Relaxed structures from a DFT study of Ru(CH3NC(CH2)NCH3)(Me-amd) adsorbed on Ru(10-11)

They can include metastable forms and reference structures, such as a clean host or a free molecule. Learned potentials proposed many of the starting structures, and made any amorphous part.

A slab (C8H17N4Ru97), relaxed in rev-vdW-DF2 with the first 48 atoms held:
126
Lattice="12.7002 0 0 -2.2867 12.4927 0 0 0 22.5" pbc="T T F"
Ru -0.196 1.928 6
Ru 6.154 1.928 6
Ru 1.54 4.01 6
Ru 7.89 4.01 6
Ru 3.275 6.092 6
Ru 9.625 6.092 6
Ru -1.339 8.174 6
Ru 5.011 8.174 6
Ru 0.396 10.256 6
Ru 6.746 10.256 6
Ru 2.132 12.338 6
Ru 8.482 12.338 6
Ru 2.401 1.528 6.343
Ru 8.751 1.528 6.343
Ru 4.136 3.61 6.343
Ru 10.486 3.61 6.343
Ru -0.478 5.692 6.343
Ru 5.872 5.692 6.343
Ru 1.257 7.774 6.343
Ru 7.607 7.774 6.343
Ru 2.993 9.856 6.343
Ru 9.343 9.856 6.343
Ru -1.622 11.938 6.343
Ru 4.728 11.938 6.343
Ru 4.419 1.61 8.058
Ru 10.769 1.61 8.058
Ru -0.196 3.692 8.058
Ru 6.154 3.692 8.058
Ru 1.54 5.774 8.058
Ru 7.89 5.774 8.058
Ru 3.275 7.856 8.058
Ru 9.625 7.856 8.058
Ru -1.339 9.939 8.058
Ru 5.011 9.939 8.058
Ru 0.396 12.021 8.058
Ru 6.746 12.021 8.058
Ru 0.665 1.21 8.401
Ru 7.015 1.21 8.401
Ru 2.401 3.292 8.401
Ru 8.751 3.292 8.401
Ru 4.136 5.374 8.401
Ru 10.486 5.374 8.401
Ru -0.478 7.456 8.401
Ru 5.872 7.456 8.401
Ru 1.257 9.539 8.401
Ru 7.607 9.539 8.401
Ru 2.993 11.621 8.401
Ru 9.343 11.621 8.401
Ru 9.028 1.306 10.147
Ru 4.404 3.383 10.135
Ru -0.211 5.459 10.147
Ru 1.531 7.556 10.141
Ru 3.272 9.623 10.149
Ru 9.614 9.634 10.135
Ru 4.992 11.709 10.141
Ru 2.674 1.291 10.152
Ru 10.747 3.393 10.157
Ru 6.144 5.46 10.151
Ru 7.884 7.548 10.151
Ru -1.34 11.712 10.152
Ru 5.274 0.897 10.482
Ru 11.616 0.917 10.481
Ru 0.638 2.984 10.481
Ru 7.027 2.977 10.488
Ru 8.772 5.039 10.525
Ru 2.377 5.061 10.467
Ru 4.156 7.141 10.487
Ru 10.486 7.127 10.488
Ru -0.483 9.226 10.482
Ru 5.874 9.201 10.487
Ru 1.252 11.307 10.474
Ru 7.598 11.326 10.467
Ru 0.983 0.945 12.147
Ru 7.291 0.944 12.136
Ru 2.692 3.035 12.132
Ru 4.371 5.105 12.126
Ru -0.167 7.233 12.136
Ru 1.56 9.296 12.143
Ru 7.914 9.356 12.126
Ru 3.285 11.367 12.143
Ru 9.648 11.38 12.132
Ru 9.033 3.003 12.245
Ru 10.821 5.149 12.245
Ru 6.189 7.192 12.229
Ru 9.867 0.501 12.41
Ru 3.535 0.58 12.43
Ru 5.231 2.642 12.401
Ru 0.732 4.779 12.409
Ru 2.393 6.845 12.412
Ru 4.119 8.917 12.419
Ru 10.493 8.953 12.401
Ru -0.485 10.993 12.43
Ru 5.847 10.988 12.411
Ru 11.701 2.597 12.547
Ru 6.922 4.659 12.481
Ru 8.813 6.928 12.481
Ru 8.784 5.029 14.234
N 9.397 3.04 14.319
N 10.851 4.785 14.319
C 6.716 6.753 14.329
C 10.797 3.352 14.406
N 6.733 5.273 14.412
N 8.175 7.003 14.412
C 11.848 2.475 14.758
H 9.345 1.025 15.013
H 0.125 5.199 15.006
H 11.612 1.476 15.127
H 7.803 1.906 15.068
H 0.088 2.889 15.126
H -1.02 6.556 15.068
C 8.885 2.011 15.224
H 4.797 4.837 15.159
C -0.928 5.474 15.222
H 4.783 7.213 15.157
H 5.914 8.571 15.159
H 8.252 8.984 15.166
H 5.987 3.517 15.271
C 5.835 7.487 15.317
H 9.768 8.055 15.268
C 5.856 4.603 15.37
C 8.676 7.985 15.371
H 9.097 2.285 16.273
H 11.545 5.214 16.272
H 6.097 4.904 16.404
H 6.104 7.261 16.367
H 8.428 7.689 16.405

A slab (C8H17N4Ru97), relaxed in rev-vdW-DF2 with the first 48 atoms held:
126
Lattice="12.7002 0 0 -2.2867 12.4927 0 0 0 22.5" pbc="T T F"
Ru -0.196 1.928 6
Ru 6.154 1.928 6
Ru 1.54 4.01 6
Ru 7.89 4.01 6
Ru 3.275 6.092 6
Ru 9.625 6.092 6
Ru -1.339 8.174 6
Ru 5.011 8.174 6
Ru 0.396 10.256 6
Ru 6.746 10.256 6
Ru 2.132 12.338 6
Ru 8.482 12.338 6
Ru 2.401 1.528 6.343
Ru 8.751 1.528 6.343
Ru 4.136 3.61 6.343
Ru 10.486 3.61 6.343
Ru -0.478 5.692 6.343
Ru 5.872 5.692 6.343
Ru 1.257 7.774 6.343
Ru 7.607 7.774 6.343
Ru 2.993 9.856 6.343
Ru 9.343 9.856 6.343
Ru -1.622 11.938 6.343
Ru 4.728 11.938 6.343
Ru 4.419 1.61 8.058
Ru 10.769 1.61 8.058
Ru -0.196 3.692 8.058
Ru 6.154 3.692 8.058
Ru 1.54 5.774 8.058
Ru 7.89 5.774 8.058
Ru 3.275 7.856 8.058
Ru 9.625 7.856 8.058
Ru -1.339 9.939 8.058
Ru 5.011 9.939 8.058
Ru 0.396 12.021 8.058
Ru 6.746 12.021 8.058
Ru 0.665 1.21 8.401
Ru 7.015 1.21 8.401
Ru 2.401 3.292 8.401
Ru 8.751 3.292 8.401
Ru 4.136 5.374 8.401
Ru 10.486 5.374 8.401
Ru -0.478 7.456 8.401
Ru 5.872 7.456 8.401
Ru 1.257 9.539 8.401
Ru 7.607 9.539 8.401
Ru 2.993 11.621 8.401
Ru 9.343 11.621 8.401
Ru 9.018 1.304 10.138
Ru 6.147 5.473 10.142
Ru 7.883 7.544 10.146
Ru 1.526 7.551 10.138
Ru 3.276 9.631 10.148
Ru 9.608 9.625 10.141
Ru 5.001 11.7 10.148
Ru 2.679 1.296 10.176
Ru 4.407 3.381 10.151
Ru 10.758 3.386 10.157
Ru -0.21 5.465 10.157
Ru -1.348 11.713 10.151
Ru 5.268 0.909 10.466
Ru 11.639 0.902 10.487
Ru 0.684 2.958 10.524
Ru 6.991 2.979 10.468
Ru 2.393 5.045 10.487
Ru 8.765 5.066 10.489
Ru 4.129 7.147 10.479
Ru 10.479 7.123 10.489
Ru -0.487 9.244 10.468
Ru 5.866 9.226 10.477
Ru 1.238 11.312 10.466
Ru 7.598 11.309 10.479
Ru 7.299 0.949 12.134
Ru 8.989 3.016 12.123
Ru 4.443 5.154 12.134
Ru 6.171 7.213 12.146
Ru -0.163 7.272 12.123
Ru 1.565 9.306 12.134
Ru 7.9 9.287 12.146
Ru 3.288 11.375 12.138
Ru 9.614 11.358 12.134
Ru 0.954 0.916 12.249
Ru 2.742 3.061 12.249
Ru 10.778 5.131 12.284
Ru 9.844 0.556 12.401
Ru 5.347 2.692 12.414
Ru 6.996 4.756 12.41
Ru 8.721 6.846 12.423
Ru 2.41 6.874 12.401
Ru 4.129 8.917 12.43
Ru 10.466 8.919 12.41
Ru -0.501 10.913 12.414
Ru 5.857 10.99 12.43
Ru 3.579 0.546 12.502
Ru 11.542 2.569 12.483
Ru 0.736 4.841 12.483
Ru 0.773 2.885 14.223
N 1.37 0.915 14.299
N 2.817 2.651 14.299
C 2.82 1.178 14.397
N 11.406 3.131 14.447
C 11.456 4.567 14.356
N 0.159 4.875 14.447
C 10.372 5.47 14.483
H 9.409 5.076 14.812
H 10.587 6.489 14.811
H 4.747 3.144 15.049
H 3.574 4.48 14.976
H 10.121 12.337 14.982
H -1.054 11.424 15.057
H 9.439 2.779 15.161
C 3.681 3.411 15.201
H 0.149 6.875 15.155
C -1.508 12.425 15.204
H 10.593 1.443 15.383
C 10.486 2.536 15.416
C 0.577 5.89 15.414
H 1.671 5.982 15.383
C 3.575 0.549 15.549
H 4.638 0.816 15.494
H 1.228 11.947 15.487
H 0.923 0.231 16.258
H 3.415 3.22 16.256
H 10.712 2.901 16.434
H 0.255 5.606 16.431
H 3.182 0.87 16.533
